Relaxed structures from a DFT study of CH2N adsorbed on W(110)

They can include metastable forms and reference structures, such as a clean host or a free molecule. Learned potentials proposed many of the starting structures, and made any amorphous part.

A slab (CH2NW64), relaxed in rev-vdW-DF2 with the first 32 atoms held:
68
Lattice="10.9878 0 0 -3.6626 10.3594 0 0 0 22.5" pbc="T T F"
W 0 0 6
W 2.747 0 6
W 5.494 0 6
W 8.241 0 6
W -0.916 2.59 6
W 1.831 2.59 6
W 4.578 2.59 6
W 7.325 2.59 6
W -1.831 5.18 6
W 0.916 5.18 6
W 3.663 5.18 6
W 6.41 5.18 6
W -2.747 7.769 6
W 0 7.769 6
W 2.747 7.769 6
W 5.494 7.769 6
W 0.916 1.295 8.243
W 3.663 1.295 8.243
W 6.41 1.295 8.243
W 9.156 1.295 8.243
W 0 3.885 8.243
W 2.747 3.885 8.243
W 5.494 3.885 8.243
W 8.241 3.885 8.243
W -0.916 6.475 8.243
W 1.831 6.475 8.243
W 4.578 6.475 8.243
W 7.325 6.475 8.243
W -1.831 9.064 8.243
W 0.916 9.064 8.243
W 3.663 9.064 8.243
W 6.41 9.064 8.243
W 2.751 0.009 10.49
W 5.49 0.007 10.495
W 8.244 0 10.485
W -0.917 2.591 10.482
W 1.838 2.59 10.499
W 4.598 2.596 10.469
W 7.327 2.588 10.489
W -1.828 5.177 10.488
W 0.914 5.18 10.482
W 3.661 5.178 10.491
W 6.411 5.179 10.494
W -0.011 7.771 10.496
W 2.747 7.77 10.485
W 5.495 7.77 10.488
W 8.237 7.753 10.467
W -3.645 10.352 10.505
W 2.743 3.898 12.642
W 5.489 3.863 12.65
W 7.339 6.477 12.643
W 0.992 9.01 12.648
W 6.415 9.062 12.645
W 0.848 1.347 12.706
W 3.65 1.252 12.723
W 6.384 1.286 12.661
W 9.159 1.295 12.655
W -0.001 3.897 12.659
W 8.237 3.877 12.655
W -0.907 6.476 12.66
W 1.835 6.467 12.662
W 4.588 6.467 12.651
W 3.68 9.062 12.659
W -1.808 9.059 12.759
N 2.216 0.51 13.996
C -1.556 9.786 14.877
H -0.642 9.496 15.41
H -2.47 9.737 15.479

A slab (CH2NW64), relaxed in rev-vdW-DF2 with the first 32 atoms held:
68
Lattice="10.9878 0 0 -3.6626 10.3594 0 0 0 22.5" pbc="T T F"
W 0 0 6
W 2.747 0 6
W 5.494 0 6
W 8.241 0 6
W -0.916 2.59 6
W 1.831 2.59 6
W 4.578 2.59 6
W 7.325 2.59 6
W -1.831 5.18 6
W 0.916 5.18 6
W 3.663 5.18 6
W 6.41 5.18 6
W -2.747 7.769 6
W 0 7.769 6
W 2.747 7.769 6
W 5.494 7.769 6
W 0.916 1.295 8.243
W 3.663 1.295 8.243
W 6.41 1.295 8.243
W 9.156 1.295 8.243
W 0 3.885 8.243
W 2.747 3.885 8.243
W 5.494 3.885 8.243
W 8.241 3.885 8.243
W -0.916 6.475 8.243
W 1.831 6.475 8.243
W 4.578 6.475 8.243
W 7.325 6.475 8.243
W -1.831 9.064 8.243
W 0.916 9.064 8.243
W 3.663 9.064 8.243
W 6.41 9.064 8.243
W 8.237 0.003 10.487
W 1.821 2.558 10.456
W 4.572 2.594 10.505
W 7.312 2.596 10.496
W 10.068 2.59 10.489
W -1.83 5.18 10.483
W 0.921 5.177 10.5
W 3.66 5.174 10.485
W 6.404 5.184 10.505
W -2.738 7.766 10.49
W 0.009 7.763 10.492
W 2.755 7.76 10.506
W 5.507 7.79 10.456
W -0.911 10.354 10.491
W 1.832 10.358 10.489
W 7.324 10.355 10.493
W 0.923 1.289 12.645
W -0.02 3.88 12.642
W 3.67 9.064 12.647
W 6.407 9.053 12.639
W 3.659 1.3 12.66
W 6.403 1.3 12.664
W 9.161 1.291 12.651
W 2.72 3.845 12.659
W 5.561 3.872 12.734
W 8.236 3.898 12.665
W -0.898 6.465 12.666
W 4.6 6.47 12.679
W 7.361 6.479 12.651
W 0.928 9.045 12.66
W -1.824 9.065 12.659
W 1.81 6.501 12.75
N 3.11 5.4 13.954
C 4.398 5.358 14.566
H 4.732 4.325 14.859
H 4.599 6.051 15.398

A slab (CH2NW64), relaxed in rev-vdW-DF2 with the first 32 atoms held:
68
Lattice="10.9878 0 0 -3.6626 10.3594 0 0 0 22.5" pbc="T T F"
W 0 0 6
W 2.747 0 6
W 5.494 0 6
W 8.241 0 6
W -0.916 2.59 6
W 1.831 2.59 6
W 4.578 2.59 6
W 7.325 2.59 6
W -1.831 5.18 6
W 0.916 5.18 6
W 3.663 5.18 6
W 6.41 5.18 6
W -2.747 7.769 6
W 0 7.769 6
W 2.747 7.769 6
W 5.494 7.769 6
W 0.916 1.295 8.243
W 3.663 1.295 8.243
W 6.41 1.295 8.243
W 9.156 1.295 8.243
W 0 3.885 8.243
W 2.747 3.885 8.243
W 5.494 3.885 8.243
W 8.241 3.885 8.243
W -0.916 6.475 8.243
W 1.831 6.475 8.243
W 4.578 6.475 8.243
W 7.325 6.475 8.243
W -1.831 9.064 8.243
W 0.916 9.064 8.243
W 3.663 9.064 8.243
W 6.41 9.064 8.243
W 2.74 0.004 10.504
W 5.484 0.01 10.495
W 8.236 0.002 10.487
W -0.904 2.585 10.506
W 1.835 2.594 10.485
W 4.572 2.595 10.506
W 7.327 2.59 10.489
W -1.822 5.174 10.492
W 0.92 5.175 10.5
W 3.689 5.2 10.456
W 6.416 5.177 10.491
W -2.741 7.762 10.49
W 0 7.769 10.483
W 2.745 7.773 10.488
W 5.497 7.772 10.493
W 7.311 10.34 10.456
W 9.159 1.288 12.647
W 1.829 6.495 12.642
W 4.586 6.469 12.645
W 6.42 9.071 12.639
W 3.697 1.235 12.733
W 0.927 1.276 12.679
W 6.402 1.299 12.664
W -0.032 3.897 12.75
W 2.776 3.924 12.659
W 5.488 3.887 12.66
W 8.263 3.88 12.66
W -0.9 6.461 12.666
W 7.327 6.468 12.659
W -1.824 9.029 12.652
W 0.902 9.065 12.665
W 3.668 9.062 12.651
N 1.438 3.038 13.953
C 1.905 1.838 14.566
H 2.99 1.867 14.862
H 1.316 1.417 15.395

A slab (CH2NW64), relaxed in rev-vdW-DF2 with the first 32 atoms held:
68
Lattice="10.9878 0 0 -3.6626 10.3594 0 0 0 22.5" pbc="T T F"
W 0 0 6
W 2.747 0 6
W 5.494 0 6
W 8.241 0 6
W -0.916 2.59 6
W 1.831 2.59 6
W 4.578 2.59 6
W 7.325 2.59 6
W -1.831 5.18 6
W 0.916 5.18 6
W 3.663 5.18 6
W 6.41 5.18 6
W -2.747 7.769 6
W 0 7.769 6
W 2.747 7.769 6
W 5.494 7.769 6
W 0.916 1.295 8.243
W 3.663 1.295 8.243
W 6.41 1.295 8.243
W 9.156 1.295 8.243
W 0 3.885 8.243
W 2.747 3.885 8.243
W 5.494 3.885 8.243
W 8.241 3.885 8.243
W -0.916 6.475 8.243
W 1.831 6.475 8.243
W 4.578 6.475 8.243
W 7.325 6.475 8.243
W -1.831 9.064 8.243
W 0.916 9.064 8.243
W 3.663 9.064 8.243
W 6.41 9.064 8.243
W 5.487 0.002 10.498
W 8.239 0.001 10.489
W -0.916 2.594 10.487
W 1.832 2.576 10.487
W 4.569 2.596 10.505
W 7.321 2.596 10.498
W -1.827 5.178 10.488
W 0.92 5.177 10.493
W 3.676 5.184 10.487
W 6.427 5.186 10.464
W -2.745 7.768 10.492
W 0.003 7.766 10.488
W 2.743 7.768 10.487
W 5.496 7.772 10.489
W -0.916 10.34 10.464
W 7.323 10.357 10.489
W 0.919 1.29 12.638
W 4.583 6.473 12.637
W 7.322 6.454 12.645
W -1.813 9.074 12.646
W 6.478 1.247 12.666
W 3.667 1.287 12.702
W 9.157 1.289 12.663
W -0.014 3.884 12.665
W 2.672 3.937 12.714
W 5.503 3.881 12.703
W 8.235 3.873 12.665
W -0.916 6.475 12.657
W 1.827 6.487 12.664
W 0.924 9.073 12.665
W 3.668 9.065 12.663
W 6.418 9.058 12.658
N 4.118 2.914 13.954
C 3.267 3.514 14.885
H 2.588 2.857 15.437
H 3.66 4.372 15.438
